Relaxed surfaces of Nb (Im-3m)

Miller indices refer to the conventional cell with roughly a = 3.3 Å. A slab's termination, or an adsorbate's site, needn't be the most stable one. Unless it was free, the lattice is the bulk crystal's, which may come from another functional.

A (431) slab (Nb48), relaxed in r2SCAN:
48
Lattice="2.8599 0 0 -0.9533 19.4434 0 0 0 30.3232" pbc="T T F"
Nb -0.897 19.334 7.69
Nb 1.868 6.997 8.237
Nb 0.055 16.865 8.211
Nb -0.053 4.533 8.683
Nb 0.934 14.286 8.819
Nb 0.962 1.888 9.328
Nb 1.811 11.698 9.312
Nb -0.033 9.013 9.886
Nb 1.016 18.715 10.116
Nb 0.942 6.373 10.634
Nb 1.944 16.089 10.735
Nb 1.887 3.733 11.223
Nb -0.007 13.476 11.29
Nb 0.896 10.87 11.813
Nb 0.01 1.153 11.996
Nb 1.855 8.277 12.517
Nb 0.045 17.962 12.678
Nb 0.001 5.642 13.15
Nb 0.994 15.33 13.299
Nb 0.969 3.012 13.849
Nb 1.917 12.727 13.864
Nb -0.026 10.132 14.442
Nb 1.945 0.378 14.581
Nb 0.927 7.506 15.074
Nb 1.933 17.172 15.25
Nb 1.868 4.856 15.743
Nb 0.026 14.546 15.882
Nb -0.016 2.222 16.475
Nb 0.943 11.952 16.459
Nb 1.866 9.348 17.025
Nb -0.001 19.036 17.173
Nb -0.045 6.716 17.645
Nb 1.005 16.401 17.806
Nb 0.944 4.082 18.327
Nb 1.964 13.808 18.51
Nb 0.007 11.202 19.033
Nb 1.926 1.502 19.1
Nb 0.916 8.589 19.589
Nb 1.918 18.305 19.689
Nb 1.844 5.963 20.207
Nb 0.033 15.665 20.437
Nb -0.009 3.346 20.995
Nb 1.049 12.981 21.011
Nb 1.926 10.392 21.505
Nb 1.006 0.701 21.64
Nb -0.055 7.813 22.112
Nb 0.992 17.682 22.086
Nb 0.897 5.344 22.633

A (431) slab (Nb24), relaxed in r2SCAN:
24
Lattice="2.8599 0 0 0.9533 9.7217 0 0 0 29.6756" pbc="T T F"
Nb 0.985 9.61 7.657
Nb 1.909 7.12 8.144
Nb 2.757 4.575 8.697
Nb 0.966 1.871 9.296
Nb 2.887 8.985 10.068
Nb 0.943 6.344 10.654
Nb 1.869 3.735 11.2
Nb 2.836 1.152 11.964
Nb 1.918 8.234 12.597
Nb 2.879 5.607 13.203
Nb 0.952 3.012 13.857
Nb 1.917 0.389 14.522
Nb 0.943 7.463 15.153
Nb 1.908 4.841 15.819
Nb 2.841 2.245 16.473
Nb 1.895 9.34 17.079
Nb 2.884 6.7 17.712
Nb 0.991 4.117 18.476
Nb 1.917 1.508 19.022
Nb 0.926 8.588 19.608
Nb 1.894 5.981 20.379
Nb 2.962 3.278 20.979
Nb 0.951 0.732 21.532
Nb 2.828 7.963 22.019

A (210) slab (Nb21), relaxed in r2SCAN:
21
Lattice="3.3023 0 0 0 7.3842 0 0 0 29.5484" pbc="T T F"
Nb 0 7.328 7.676
Nb 1.651 5.196 8.171
Nb 0 3.052 8.859
Nb 1.651 0.752 9.599
Nb 0 5.902 10.361
Nb 1.651 3.714 11.074
Nb 0 1.508 11.799
Nb 1.651 6.665 12.59
Nb 0 4.425 13.292
Nb 1.651 2.218 14.035
Nb 0 0 14.774
Nb 1.651 5.166 15.513
Nb 0 2.959 16.256
Nb 1.651 0.719 16.958
Nb 0 5.876 17.75
Nb 1.651 3.67 18.474
Nb 0 1.482 19.187
Nb 1.651 6.632 19.949
Nb 0 4.332 20.69
Nb 1.651 2.189 21.378
Nb 0 0.056 21.872

A (210) slab (Nb42), relaxed in r2SCAN:
42
Lattice="3.3023 0 0 0 14.7684 0 0 0 30.2868" pbc="T T F"
Nb 0 14.737 7.759
Nb 1.651 5.189 8.339
Nb 1.651 12.597 8.274
Nb 0 3.033 8.897
Nb 0 10.431 8.868
Nb 1.651 8.286 9.49
Nb 1.651 0.74 9.701
Nb 0 5.946 10.256
Nb 0 13.282 10.451
Nb 1.651 3.73 11.06
Nb 1.651 11.061 11.094
Nb 0 8.897 11.712
Nb 0 1.493 11.912
Nb 1.651 6.704 12.464
Nb 1.651 14.012 12.671
Nb 0 4.472 13.262
Nb 0 11.778 13.347
Nb 1.651 9.587 14.002
Nb 1.651 2.218 14.063
Nb 0 7.432 14.691
Nb 0 14.716 14.857
Nb 1.651 5.221 15.429
Nb 1.651 12.505 15.596
Nb 0 2.951 16.224
Nb 0 10.35 16.285
Nb 1.651 8.16 16.939
Nb 1.651 0.697 17.025
Nb 0 5.925 17.616
Nb 0 13.233 17.822
Nb 1.651 3.676 18.375
Nb 1.651 11.041 18.575
Nb 0 1.439 19.227
Nb 0 8.876 19.192
Nb 1.651 6.656 19.836
Nb 1.651 13.992 20.03
Nb 0 4.429 20.586
Nb 0 11.651 20.797
Nb 1.651 2.136 21.39
Nb 1.651 9.506 21.419
Nb 0 14.749 21.948
Nb 0 7.34 22.013
Nb 1.651 5.2 22.528
